Relaxed surfaces of CsAsSc2Se2 (P63/mmc)

Miller indices refer to the conventional cell with roughly a = 3.9 Å, c = 23.2 Å. A slab's termination, or an adsorbate's site, needn't be the most stable one. Unless it was free, the lattice is the bulk crystal's, which may come from another functional.

A (0001) slab (4 As, 4 Cs, 8 Sc and 8 Se atoms), relaxed in r2SCAN+rVV10:
24
Lattice="3.9489 0 0 0 6.8397 0 0 0 39.1935" pbc="T T F"
Cs 0 6.809 8.493
Se 0 2.309 10.82
Se 1.974 5.676 10.862
Sc 1.974 1.167 12.297
Sc 0 4.54 12.328
As 0 0.006 13.887
As 1.974 3.42 13.898
Sc 0 2.276 15.471
Sc 1.974 5.709 15.462
Se 1.974 1.142 16.945
Se 0 4.562 16.941
Cs 0 0.002 19.599
Cs 1.974 3.422 19.594
Se 0 4.562 22.248
Se 1.974 1.142 22.253
Sc 0 2.289 23.731
Sc 1.974 5.696 23.723
As 0 0 25.295
As 1.974 3.426 25.307
Sc 1.974 1.12 26.866
Sc 0 4.587 26.896
Se 0 2.256 28.331
Se 1.974 5.729 28.374
Cs 1.974 3.389 30.701

A (10-12) slab (8 As, 8 Cs, 16 Sc and 16 Se atoms), relaxed in r2SCAN+rVV10 with the first 30 atoms held:
48
Lattice="3.9489 0 0 0 23.8167 0 0 0 32.3269" pbc="T T F"
Se 0 5.386 12.558
Sc 0 22.051 12.794
Cs 1.974 2.517 12.888
Cs 0 14.425 12.888
Sc 1.974 18.707 12.981
Se 1.974 11.556 13.218
Sc 0 9.815 13.886
Se 1.974 23.137 14.309
As 1.974 7.98 14.526
As 0 19.888 14.526
Se 1.974 16.639 14.742
Sc 0 6.144 15.165
Se 1.974 4.404 15.834
Sc 1.974 21.069 16.07
Cs 0 1.535 16.163
Cs 1.974 13.443 16.163
Sc 0 17.725 16.257
Se 0 10.574 16.493
Sc 1.974 8.833 17.162
Se 0 22.155 17.585
As 0 6.998 17.801
As 1.974 18.906 17.801
Se 0 15.657 18.017
Sc 1.974 5.162 18.441
Se 0 3.422 19.109
Sc 0 20.087 19.345
Cs 1.974 0.553 19.439
Cs 0 12.461 19.439
Sc 1.974 16.743 19.533
Se 1.974 9.592 19.769
Se 1.974 19.012 8.291
Cs 1.974 15.586 9.031
Sc 0 19.645 9.823
Se 0 12.41 9.872
Sc 1.974 10.868 10.721
As 0 8.899 11.241
As 1.974 21.047 11.323
Se 0 17.575 11.482
Sc 1.974 7.233 12.039
Sc 0 7.745 20.288
Se 1.974 21.22 20.845
As 0 17.748 21.004
As 1.974 6.079 21.085
Sc 0 4.11 21.606
Se 1.974 2.568 22.455
Sc 1.974 19.15 22.504
Cs 0 23.208 23.296
Se 0 19.782 24.036

A (10-10) slab (6 As, 6 Cs, 12 Sc and 12 Se atoms), relaxed in r2SCAN+rVV10 with the first 20 atoms held:
36
Lattice="3.9489 0 0 0 22.8135 0 0 0 30.0594" pbc="T T F"
Sc 0 1.575 12.75
Sc 0 9.832 12.75
Se 0 14.457 12.75
Se 0 19.764 12.75
Se 1.974 3.05 13.89
Se 1.974 8.357 13.89
Sc 1.974 12.981 13.89
Sc 1.974 21.239 13.89
As 0 0 15.03
Cs 0 5.703 15.03
As 0 11.407 15.03
Cs 0 17.11 15.03
Sc 1.974 1.575 16.17
Sc 1.974 9.832 16.17
Se 1.974 14.457 16.17
Se 1.974 19.764 16.17
Se 0 3.05 17.31
Se 0 8.357 17.31
Sc 0 12.981 17.31
Sc 0 21.239 17.31
Cs 0 17.11 7.929
Se 1.974 14.328 9.272
Se 1.974 19.892 9.272
Sc 0 13.055 10.573
Sc 0 21.165 10.573
Cs 1.974 17.11 11.513
As 1.974 0.092 11.567
As 1.974 11.315 11.567
Cs 1.974 5.703 18.547
As 1.974 11.499 18.493
As 1.974 22.722 18.493
Sc 0 1.649 19.487
Sc 0 9.758 19.487
Se 1.974 2.921 20.787
Se 1.974 8.485 20.787
Cs 0 5.703 22.13

A (11-22) slab (12 As, 12 Cs, 24 Sc and 24 Se atoms), relaxed in r2SCAN+rVV10:
72
Lattice="6.8397 0 0 0 23.1527 0 0 0 28.0531" pbc="T T F"
Cs 6.751 17.913 7.291
Se 0.915 8.547 8.377
Se 2.694 19.584 8.475
Se 0.229 14.64 8.834
Cs 6.761 5.182 9.066
Sc 5.635 9.635 9.249
As 0.03 22.352 9.168
As 3.562 11.274 9.269
Se 4.262 2.083 9.361
Sc 4.694 20.879 9.374
Cs 3.57 16.213 9.492
Sc 2.181 0.645 9.765
Sc 1.385 12.641 9.81
Se 4.484 7.693 10.455
Sc 2.205 9.168 10.583
Se 5.827 19 10.658
Sc 1.252 20.465 10.743
Sc 5.605 0.593 11.205
As 0.033 10.797 11.249
As 3.412 22.071 11.292
Se 1.01 2.022 11.556
Cs 3.391 4.599 11.643
Sc 4.509 12.07 11.649
Se 2.448 13.71 11.916
Cs 0.019 16.134 12.042
Se 1.081 7.285 12.254
Se 2.393 18.692 12.516
Sc 5.674 8.671 12.737
Sc 4.623 20.163 12.952
As 0.006 21.785 13.034
As 3.397 10.227 13.116
Sc 2.2 0.224 13.448
Se 4.46 1.703 13.466
Sc 1.208 11.862 13.544
Cs 6.762 4.269 13.776
Se 5.767 13.277 13.755
Se 4.493 6.845 14.298
Cs 3.497 15.852 14.277
Sc 2.212 8.26 14.509
Se 5.799 18.418 14.587
Sc 1.22 19.898 14.605
As 0.023 9.894 14.937
As 3.413 21.49 15.019
Sc 5.636 23.111 15.101
Sc 4.586 11.451 15.316
Se 1.027 1.43 15.537
Se 2.338 12.837 15.799
Cs 3.401 3.988 16.011
Se 0.972 6.412 16.137
Sc 5.751 8.052 16.405
Cs 0.029 15.523 16.41
Se 2.41 18.1 16.497
As 3.387 9.325 16.805
Sc 4.654 19.529 16.848
As 0.007 21.203 16.761
Sc 2.168 22.809 17.31
Se 4.433 1.121 17.395
Sc 1.215 10.954 17.47
Se 5.776 12.429 17.598
Sc 2.034 7.481 18.243
Sc 1.239 19.477 18.288
Cs 6.689 3.909 18.561
Se 5.997 18.039 18.693
Sc 5.566 22.395 18.679
As 6.698 8.848 18.784
Sc 4.625 10.487 18.804
As 3.39 20.922 18.885
Cs 3.498 14.94 18.987
Se 3.191 5.482 19.219
Se 0.726 0.538 19.578
Se 2.505 11.575 19.676
Cs 3.508 2.209 20.762

A (10-11) slab (8 As, 8 Cs, 16 Sc and 16 Se atoms), relaxed in r2SCAN+rVV10 with the first 31 atoms held:
48
Lattice="3.9489 0 0 1.9745 23.0684 0 0 0 33.4606" pbc="T T F"
As 1.974 22.054 12.418
Se 1.974 7.42 12.529
Se 3.949 18.869 13.093
Sc 1.974 11.993 13.215
Cs 3.949 4.626 13.263
Sc 1.974 0.374 13.778
As 3.949 10.267 14.109
Sc 1.974 20.159 14.439
Sc 1.974 8.541 15.003
Cs 3.949 15.907 14.954
Se 3.949 1.664 15.124
Se 1.974 13.114 15.688
As 3.949 21.547 15.8
Se 3.949 6.913 15.911
Se 1.974 18.362 16.475
Cs 1.974 4.119 16.645
Sc 3.949 11.486 16.597
Sc 1.974 22.936 17.16
As 1.974 9.76 17.491
Sc 3.949 19.652 17.821
Cs 1.974 15.4 18.336
Sc 3.949 8.034 18.385
Se 1.974 1.157 18.506
Se 3.949 12.607 19.07
As 1.974 21.04 19.182
Se 1.974 6.406 19.293
Se 3.949 17.855 19.857
Cs 3.949 3.612 20.027
Sc 1.974 10.979 19.979
Sc 3.949 22.429 20.542
As 3.949 9.253 20.873
Cs 3.949 16.953 7.928
Se 1.974 14.033 8.875
Se 1.974 19.502 9.641
Sc 3.949 12.605 9.997
As 1.974 10.739 10.713
Sc 3.949 20.538 11.135
Cs 1.974 16.449 11.481
Sc 3.949 9.177 11.772
Se 3.949 13.659 12.368
Sc 1.974 19.279 21.098
Sc 1.974 7.415 21.678
Se 3.949 0.742 21.825
As 3.949 20.467 22.45
Se 3.949 6.003 22.729
Sc 1.974 22.014 23.771
Cs 1.974 3.041 24.038
Se 3.949 22.845 25.208

A (20-23) slab (14 As, 14 Cs, 28 Sc and 28 Se atoms), relaxed in r2SCAN+rVV10 with the first 53 atoms held:
84
Lattice="3.9489 0 0 1.9745 46.7662 0 0 0 32.2026" pbc="T T F"
Sc 3.949 46.552 12.567
Sc 1.974 31.6 12.71
Sc 1.974 11.415 12.845
As 1.974 21.507 12.778
Sc 1.974 43.229 12.988
Se 3.949 18.282 13.221
Cs 3.949 38.951 13.195
Se 3.949 29.911 13.499
As 3.949 9.628 13.612
Se 1.974 36.112 13.725
Se 3.949 0.975 14.003
Cs 1.974 27.072 14.029
Sc 3.949 22.794 14.235
Sc 1.974 7.842 14.379
As 3.949 44.515 14.446
Sc 3.949 34.423 14.513
Sc 1.974 19.471 14.657
Cs 3.949 15.193 14.863
Se 1.974 41.29 14.889
Se 3.949 6.153 15.167
As 1.974 32.636 15.28
Se 1.974 12.354 15.393
Cs 1.974 3.314 15.697
Se 1.974 23.983 15.671
Sc 1.974 45.802 15.904
Sc 3.949 30.85 16.047
As 3.949 20.757 16.114
Sc 3.949 10.664 16.182
Sc 3.949 42.479 16.325
Cs 1.974 38.201 16.531
Se 1.974 17.532 16.557
Se 1.974 29.161 16.835
As 1.974 8.878 16.948
Se 3.949 35.362 17.061
Se 1.974 0.225 17.339
Cs 3.949 26.322 17.365
Sc 1.974 22.043 17.572
Sc 3.949 7.092 17.715
Sc 1.974 33.672 17.85
As 1.974 43.765 17.783
Sc 3.949 18.721 17.993
Cs 1.974 14.443 18.2
Se 3.949 40.539 18.226
Se 1.974 5.402 18.504
As 3.949 31.886 18.617
Se 3.949 11.604 18.73
Cs 3.949 2.563 19.034
Se 3.949 23.233 19.008
Sc 3.949 45.051 19.24
Sc 1.974 30.1 19.383
Sc 1.974 9.914 19.518
As 1.974 20.007 19.451
Sc 1.974 41.729 19.662
Cs 3.949 16.786 7.883
Se 1.974 43.197 8.275
Se 1.974 13.838 8.662
Cs 1.974 39.83 9.286
Sc 3.949 12.331 9.683
Se 1.974 19.18 9.827
Sc 3.949 43.945 9.763
As 1.974 10.435 10.243
Se 3.949 36.706 10.323
Sc 3.949 8.792 11.154
As 1.974 45.452 11.151
Sc 1.974 35.227 11.285
Cs 1.974 15.998 11.421
Sc 3.949 20.098 11.386
Se 3.949 42.004 11.562
Se 1.974 6.997 11.687
As 3.949 33.271 11.893
Cs 3.949 4.218 12.028
Se 3.949 13.165 12.145
As 3.949 8.246 20.316
Se 3.949 28.553 20.295
Se 1.974 46.311 20.659
Sc 1.974 6.292 20.947
Sc 3.949 21.413 20.885
As 3.949 42.906 21.05
Cs 1.974 25.574 21.35
Se 3.949 4.831 21.898
Se 1.974 22.182 22.353
Sc 1.974 44.358 22.448
Cs 1.974 1.663 22.96
Se 3.949 45.104 23.945

A (21-30) slab (16 As, 16 Cs, 32 Sc and 32 Se atoms), relaxed in r2SCAN+rVV10 with the first 40 atoms held:
96
Lattice="10.4478 0 0 0 22.8135 0 0 0 28.0132" pbc="T T F"
As 9.702 0 12.068
Cs 9.702 5.703 12.068
As 9.702 11.407 12.068
Cs 9.702 17.11 12.068
Sc 1.493 1.575 12.499
Sc 1.493 9.832 12.499
Se 1.493 14.457 12.499
Se 1.493 19.764 12.499
Se 3.731 3.05 12.929
Se 3.731 8.357 12.929
Sc 3.731 12.981 12.929
Sc 3.731 21.239 12.929
As 5.97 0 13.36
Cs 5.97 5.703 13.36
As 5.97 11.407 13.36
Cs 5.97 17.11 13.36
Sc 8.209 1.575 13.791
Sc 8.209 9.832 13.791
Se 8.209 14.457 13.791
Se 8.209 19.764 13.791
Se 0 3.05 14.222
Se 0 8.357 14.222
Sc 0 12.981 14.222
Sc 0 21.239 14.222
As 2.239 0 14.653
Cs 2.239 5.703 14.653
As 2.239 11.407 14.653
Cs 2.239 17.11 14.653
Sc 4.478 1.575 15.084
Sc 4.478 9.832 15.084
Se 4.478 14.457 15.084
Se 4.478 19.764 15.084
Se 6.716 3.05 15.515
Se 6.716 8.357 15.515
Sc 6.716 12.981 15.515
Sc 6.716 21.239 15.515
As 8.955 0 15.945
Cs 8.955 5.703 15.945
As 8.955 11.407 15.945
Cs 8.955 17.11 15.945
Cs 0.409 17.11 7.575
Se 2.453 14.186 8.463
Se 2.453 20.034 8.463
Cs 6.761 17.11 8.962
Sc 4.465 12.835 9.425
Sc 4.465 21.385 9.425
As 6.667 0.092 9.484
As 6.667 11.315 9.484
Se 9.141 14.479 9.782
Se 9.141 19.741 9.782
Cs 2.785 5.703 10.002
Sc 8.786 1.598 10.241
Se 0.559 2.878 10.22
Se 0.559 8.528 10.22
Sc 8.786 9.809 10.241
Sc 0.888 13.154 10.363
Sc 0.888 21.066 10.363
Cs 2.949 17.11 10.508
As 2.971 0.041 10.852
As 2.971 11.365 10.852
Se 5.304 14.536 11.179
Se 5.304 19.684 11.179
Sc 5.251 1.439 11.377
Sc 5.251 9.967 11.377
Sc 7.574 13.057 11.488
Sc 7.574 21.163 11.488
Se 7.333 3.114 11.677
Se 7.333 8.293 11.677
Se 0.876 14.521 16.336
Se 0.876 19.7 16.336
Sc 0.635 1.65 16.526
Sc 0.635 9.757 16.526
Sc 2.958 12.846 16.636
Sc 2.958 21.374 16.636
Se 2.905 3.129 16.835
Se 2.905 8.278 16.835
As 5.238 11.448 17.161
As 5.238 22.772 17.161
Cs 5.26 5.703 17.505
Sc 7.321 1.747 17.65
Sc 7.321 9.659 17.65
Sc 9.871 13.004 17.772
Se 7.65 14.285 17.793
Se 7.65 19.935 17.793
Sc 9.871 21.216 17.772
Cs 5.424 17.11 18.011
Se 9.516 3.072 18.231
Se 9.516 8.335 18.231
As 1.542 11.499 18.529
As 1.542 22.722 18.529
Sc 3.744 1.429 18.588
Sc 3.744 9.978 18.588
Cs 1.448 5.703 19.052
Se 5.756 2.779 19.55
Se 5.756 8.628 19.55
Cs 7.8 5.703 20.439

A (20-21) slab (12 As, 12 Cs, 24 Sc and 24 Se atoms), relaxed in r2SCAN+rVV10 with the first 44 atoms held:
72
Lattice="3.9489 0 0 1.9745 45.7549 0 0 0 31.2438" pbc="T T F"
As 1.974 45.244 12.397
Sc 3.949 32.214 12.563
Sc 1.974 20.754 12.847
Se 3.949 36.825 12.909
As 3.949 10.864 13.249
Se 1.974 25.365 13.193
Se 3.949 42.117 13.305
Se 1.974 30.657 13.59
Sc 1.974 0.974 13.651
Cs 3.949 16.551 13.675
Sc 1.974 35.269 13.935
As 3.949 22.238 14.102
Sc 1.974 9.208 14.268
Cs 3.949 27.926 14.528
Se 1.974 13.82 14.614
Sc 1.974 43.503 14.552
Se 3.949 2.36 14.898
Se 1.974 19.112 15.011
As 3.949 33.613 14.954
Se 3.949 7.652 15.295
Sc 1.974 23.723 15.356
Cs 3.949 39.301 15.381
Sc 3.949 12.263 15.64
As 3.949 44.988 15.807
Sc 1.974 31.958 15.973
Cs 1.974 4.921 16.233
Sc 3.949 20.498 16.258
Se 1.974 36.569 16.319
Se 3.949 25.109 16.603
As 1.974 10.608 16.659
Se 1.974 41.862 16.716
Se 3.949 30.401 17
Sc 3.949 0.718 17.061
Cs 1.974 16.295 17.086
Sc 3.949 35.013 17.346
As 1.974 21.983 17.512
Sc 3.949 8.953 17.679
Cs 1.974 27.67 17.938
Se 3.949 13.564 18.024
Sc 3.949 43.248 17.963
Se 1.974 2.104 18.308
As 1.974 33.358 18.365
Se 1.974 7.396 18.705
Sc 3.949 23.468 18.767
Se 1.974 19.983 8.228
Cs 3.949 39.785 8.266
Se 1.974 36.953 9.431
Cs 1.974 16.826 9.641
Sc 3.949 20.92 9.604
Se 1.974 42.474 9.831
Sc 3.949 35.585 10.633
As 1.974 22.554 10.805
Se 3.949 13.965 11.154
Sc 3.949 43.634 11.223
As 1.974 33.785 11.498
Se 3.949 19.265 11.68
Cs 1.974 39.551 11.867
Sc 3.949 23.855 12.066
Sc 1.974 12.637 12.311
Sc 1.974 11.869 18.914
Sc 3.949 31.594 19.276
As 1.974 44.641 19.258
Cs 3.949 4.644 19.738
As 3.949 10.406 20.087
Se 1.974 24.653 20.13
Sc 1.974 0.54 20.373
Se 1.974 30.222 20.472
Sc 1.974 8.609 20.982
Cs 3.949 27.377 21.571
Se 3.949 1.718 21.771
Se 3.949 7.256 22.185
Cs 1.974 4.353 23.316

A (31-42) slab (22 As, 22 Cs, 44 Sc and 44 Se atoms), relaxed in r2SCAN+rVV10 with the first 63 atoms held:
132
Lattice="14.238 0 0 -6.5714 22.8922 0 0 0 29.7085" pbc="T T F"
As 9.309 10.975 12.444
As -1.095 22.421 12.444
Se 3.286 7.909 12.506
Sc 7.119 20.825 12.628
Se 1.095 19.329 12.821
Cs 5.476 5.212 12.916
Sc 11.5 9.353 12.943
Sc 3.286 12.517 12.889
Cs 9.309 16.658 12.916
Se -0.548 2.542 13.011
Sc 7.667 1.045 13.204
Se -2.738 13.962 13.326
As 5.476 10.896 13.389
As -4.929 22.342 13.389
Se -0.548 7.83 13.451
Sc 3.286 20.747 13.573
Sc -0.548 12.439 13.834
Se -2.738 19.25 13.766
Cs 1.643 5.134 13.861
Sc 7.667 9.274 13.888
Cs 5.476 16.58 13.861
Se 9.857 2.463 13.957
Sc 3.833 0.967 14.149
As 1.643 10.817 14.334
Se 7.667 13.883 14.272
As 5.476 22.263 14.334
Se 9.857 7.752 14.396
Sc -0.548 20.668 14.519
Se 7.667 19.172 14.711
Cs 12.048 5.055 14.807
Sc 3.833 9.196 14.834
Sc 9.857 12.36 14.78
Cs 1.643 16.501 14.807
Se 6.024 2.384 14.902
Sc 0 0.888 15.095
Se 3.833 13.804 15.217
Se 6.024 7.673 15.342
As -2.19 10.739 15.279
As 1.643 22.185 15.279
Sc -4.381 20.589 15.464
Sc 6.024 12.282 15.725
Se 3.833 19.093 15.657
Se 2.19 2.306 15.847
Cs 8.214 4.976 15.752
Sc 0 9.117 15.779
Cs -2.19 16.422 15.752
Sc 10.405 0.809 16.04
As 8.214 10.66 16.224
Se 0 13.726 16.162
As -2.19 22.106 16.224
Se 2.19 7.595 16.287
Sc 6.024 20.511 16.409
Se 0 19.014 16.602
Cs 4.381 4.898 16.697
Sc 10.405 9.039 16.724
Sc 2.19 12.203 16.67
Cs 8.214 16.344 16.697
Se 12.595 2.227 16.792
Sc 6.571 0.731 16.985
Se -3.833 13.647 17.107
Se -1.643 7.516 17.232
As 4.381 10.582 17.17
As -6.024 22.028 17.17
Cs 0.467 17.405 7.605
Cs -1.394 10.3 8.052
Se 2.311 14.059 8.447
Cs -3.726 17.051 8.785
Se 2.369 20.025 8.925
Se -1.576 14.02 9.309
Sc 4.241 12.635 9.454
As 6.444 11.128 9.57
Cs 6.568 17.019 9.665
Se -1.528 19.664 9.846
Se 10.785 8.546 10.187
Sc 4.292 21.241 10.167
Sc 0.644 12.894 10.253
Sc 8.479 9.631 10.389
Se 8.893 14.203 10.403
As 6.496 22.681 10.542
As 2.643 11.003 10.61
Cs 2.708 16.896 10.729
Se -5.374 19.503 10.874
Sc 0.574 20.933 10.86
Sc -3.185 12.826 11.09
Sc 4.928 9.585 11.248
Cs 9.86 5.509 11.413
Se 4.949 14.173 11.406
As -1.029 11.075 11.513
Sc 0.979 1.147 11.574
Se 7.046 7.89 11.567
As 2.676 22.649 11.554
Sc -3.173 20.715 11.716
Sc 7.2 12.682 11.849
Cs -1.138 16.757 11.801
Se 3.144 2.47 11.904
Se 4.937 19.375 11.853
Sc 1.097 9.506 12.21
Sc 11.557 1.003 12.423
Se 1.142 14.132 12.438
Sc 2.191 20.563 17.193
Sc -1.682 12.058 17.452
Se -3.727 18.866 17.464
Sc 6.46 8.751 17.632
Se 8.733 2.241 17.724
Cs 0.588 4.806 17.886
As 4.316 21.932 18.038
Sc 2.635 0.698 18.092
As 0.611 10.654 18.052
Sc -1.659 20.459 18.125
Se 8.692 7.491 18.189
Se 6.715 13.379 18.166
Sc 8.899 12.028 18.301
Sc 2.719 8.819 18.504
Cs 4.549 16.288 18.589
Se 6.749 19.009 18.619
Se 4.89 2.126 18.723
Sc 12.989 0.693 18.852
Sc -5.266 20.273 18.926
As 0.593 21.747 18.919
As 11.039 10.529 19.059
Se 4.83 7.411 19.218
Sc -0.984 9.037 19.221
Cs 11.105 4.701 19.294
Sc 9.23 0.568 19.699
Se 0.948 1.895 19.7
As -3.216 21.641 19.989
Cs 7.142 4.605 20.153
Se 0.949 7.637 20.199
Sc 5.569 0.239 20.378
Se 11.409 1.541 20.682
Cs 2.796 4.614 21.195
Se 7.504 1.355 21.584

A (21-31) slab (16 As, 16 Cs, 32 Sc and 32 Se atoms), relaxed in r2SCAN+rVV10 with the first 39 atoms held:
96
Lattice="10.4478 0 0 3.7314 22.8501 0 0 0 28.0596" pbc="T T F"
Se 3.731 2.777 12.127
Sc 11.94 9.573 12.08
Cs 9.702 16.863 12.062
Se 11.94 14.19 12.342
Se 3.731 8.075 12.427
As 9.702 22.558 12.384
Se 11.94 19.488 12.642
Cs 5.97 5.402 12.707
Sc 3.731 12.692 12.688
Sc 8.209 1.255 12.903
As 5.97 11.096 13.029
Sc 3.731 20.937 13.155
Se 10.448 2.704 13.417
Sc 8.209 9.5 13.371
Cs 5.97 16.79 13.352
Se 8.209 14.117 13.632
Se 10.448 8.002 13.717
As 5.97 22.484 13.675
Se 8.209 19.415 13.932
Cs 2.239 5.329 13.997
Sc 10.448 12.619 13.979
Sc 4.478 1.182 14.194
As 2.239 11.023 14.32
Sc 10.448 20.864 14.446
Cs 12.687 16.717 14.643
Se 6.716 2.631 14.708
Sc 4.478 9.426 14.661
Se 4.478 14.044 14.923
Se 6.716 7.929 15.008
As 12.687 22.411 14.965
Se 4.478 19.342 15.223
Cs 8.955 5.256 15.288
Sc 6.716 12.546 15.269
Sc 0.746 1.109 15.484
As 8.955 10.95 15.61
Sc 6.716 20.791 15.736
Cs 8.955 16.644 15.933
Se 2.985 2.558 15.998
Sc 11.194 9.353 15.952
Cs 2.537 10.056 7.209
Cs 10.832 17.26 7.596
Se 2.404 13.941 8.147
Se 12.915 19.992 8.608
Cs 6.775 17.143 8.989
As 6.601 11.224 9.099
Sc 4.478 12.79 9.234
Se 10.965 8.583 9.534
Se 9.129 14.363 9.619
Sc 4.477 21.285 9.668
Sc 8.731 9.767 9.834
As 6.68 22.774 9.79
Se 9.164 19.616 9.918
Sc 11.296 12.999 10.171
As 2.983 11.204 10.548
Cs 2.92 16.976 10.471
Sc 5.121 1.351 10.591
Sc 11.351 20.927 10.6
Se 7.315 2.666 10.66
Cs 9.814 5.33 10.679
Sc 5.255 9.735 10.999
Se 5.295 14.387 11.04
Se 7.384 8.085 11.167
As 13.436 22.671 11.171
Sc 7.565 12.883 11.295
Se 5.304 19.469 11.314
As 9.714 11.244 11.744
Sc 7.573 20.944 11.729
Sc 1.558 1.188 11.779
Se 11.322 14.037 16.154
As 8.94 22.381 16.218
Se 2.944 7.809 16.288
Sc 2.974 12.364 16.393
Se 11.306 19.202 16.447
Cs 5.27 5.158 16.802
As 5.247 10.935 16.807
Sc 7.365 1.11 16.935
Sc 13.396 20.854 16.861
Sc 7.371 9.102 17.209
Se 9.645 2.579 17.348
As 5.219 22.207 17.428
Sc 9.879 12.442 17.519
Se 9.586 7.824 17.647
Se 7.654 13.721 17.597
Se 7.655 19.362 17.921
Sc 9.863 20.668 17.958
Sc 3.579 1.1 18.062
Cs 5.438 16.602 18.067
Sc 3.767 9.387 18.16
As 12.015 10.919 18.169
Cs 1.626 5.053 18.563
Se 5.803 2.314 18.695
As 11.985 22.064 18.819
Sc 10.458 0.734 18.977
Se 5.782 8.001 19.036
Cs 7.839 5.101 19.85
Se 2.043 1.877 20.04

A (31-41) slab (22 As, 22 Cs, 44 Sc and 44 Se atoms), relaxed in r2SCAN+rVV10 with the first 61 atoms held:
132
Lattice="14.238 0 0 3.8333 22.8332 0 0 0 29.3793" pbc="T T F"
Sc 15.333 9.64 12.31
Cs 9.309 5.501 12.455
Se 15.333 14.26 12.502
Sc 7.119 21.05 12.468
Se 3.286 2.837 12.66
As 9.309 11.2 12.691
Se 15.333 19.563 12.723
Sc 11.5 1.35 12.915
Se 3.286 8.139 12.881
Cs 9.309 16.898 12.928
Sc 3.286 12.76 13.073
As 9.309 22.597 13.165
Sc 11.5 9.6 13.258
Cs 5.476 5.462 13.402
Se 11.5 14.221 13.45
Sc 17.524 21.01 13.416
Se 13.69 2.798 13.608
As 5.476 11.16 13.639
Se 11.5 19.523 13.67
Se 13.69 8.1 13.828
Sc 7.667 1.311 13.862
Cs 5.476 16.859 13.876
Sc 13.69 12.721 14.02
As 5.476 22.557 14.113
Sc 7.667 9.561 14.206
Cs 1.643 5.423 14.35
Se 7.667 14.181 14.398
Sc 13.69 20.971 14.363
Se 9.857 2.758 14.556
As 15.881 11.121 14.587
Se 7.667 19.484 14.618
Sc 3.833 1.271 14.81
Se 9.857 8.061 14.776
Cs 15.881 16.82 14.824
Sc 9.857 12.681 14.968
As 15.881 22.518 15.061
Sc 3.833 9.522 15.153
Cs 12.048 5.383 15.298
Se 3.833 14.142 15.345
Sc 9.857 20.932 15.311
Se 6.024 2.719 15.503
As 12.048 11.082 15.535
Se 3.833 19.444 15.566
Se 6.024 8.021 15.724
Sc 14.238 1.232 15.758
Cs 12.048 16.78 15.771
Sc 6.024 12.642 15.916
As 12.048 22.479 16.008
Sc 14.238 9.482 16.101
Cs 8.214 5.344 16.245
Se 14.238 14.103 16.293
Sc 6.024 20.892 16.259
Se 2.19 2.68 16.451
As 8.214 11.042 16.482
Se 14.238 19.405 16.513
Sc 10.405 1.192 16.706
Se 2.19 7.982 16.671
Cs 8.214 16.741 16.719
Sc 2.19 12.602 16.863
Sc 10.405 9.443 17.049
As 8.214 22.439 16.956
Cs 14.73 17.376 7.576
Cs 12.554 10.195 8.375
Se 16.572 14.119 8.558
Cs 10.514 17.119 8.768
Se 16.632 20.063 8.806
Se 12.647 14.102 9.405
Sc 4.271 12.739 9.619
Cs 6.567 17.133 9.658
Se 12.723 19.76 9.737
As 6.469 11.23 9.819
Sc 4.301 21.354 10
Sc 14.864 12.976 10.35
As 6.502 22.806 10.325
Se 8.895 14.351 10.518
Se 10.72 8.477 10.727
Sc 8.489 9.715 10.728
Sc 14.842 21.065 10.678
As 2.659 11.145 10.805
Cs 16.939 17.017 10.75
Se 8.882 19.661 10.777
Sc 4.807 1.386 11.285
Sc 11.052 13.001 11.259
As 16.926 22.807 11.334
Sc 4.923 9.771 11.548
Se 4.951 14.351 11.523
Se 6.983 2.707 11.581
Sc 11.09 20.903 11.551
As 13.193 11.233 11.713
Cs 13.105 16.931 11.801
Se 4.941 19.559 11.766
Se 6.986 8.115 11.982
Sc 7.207 12.872 12.017
Sc 1.139 1.299 12.131
As 13.204 22.639 12.182
Sc 16.433 20.979 17.035
Se 10.521 14.127 17.177
Cs 4.408 5.28 17.314
Se 12.542 2.719 17.387
As 4.329 11.019 17.443
Se 10.514 19.296 17.392
Se 12.583 7.921 17.622
Sc 12.587 12.483 17.644
Sc 6.464 1.217 17.818
As 4.326 22.397 17.874
Sc 6.45 9.22 17.959
Sc 12.581 20.912 17.972
As 14.849 11.106 18.329
Se 6.752 13.857 18.301
Se 8.738 2.659 18.397
Cs 14.826 5.285 18.396
Sc 8.966 12.561 18.443
Se 6.746 19.485 18.536
Sc 2.58 1.273 18.575
Se 8.671 7.943 18.585
Cs 4.551 16.733 18.565
As 14.838 22.232 18.723
Sc 2.697 9.298 18.842
Sc 8.966 20.758 18.782
As 11.037 11.045 19.307
Sc 13.062 1.149 19.424
Se 4.771 2.552 19.413
Sc 13.243 9.531 19.539
Se 4.832 7.96 19.64
Cs 11.126 5.135 19.802
As 11.012 22.189 19.787
Sc 9.405 0.828 20.121
Se 0.982 2.344 20.324
Cs 7.062 5.272 20.464
Se 15.168 8.158 20.582
Se 11.346 1.965 21.316
Cs 2.818 5.105 21.626
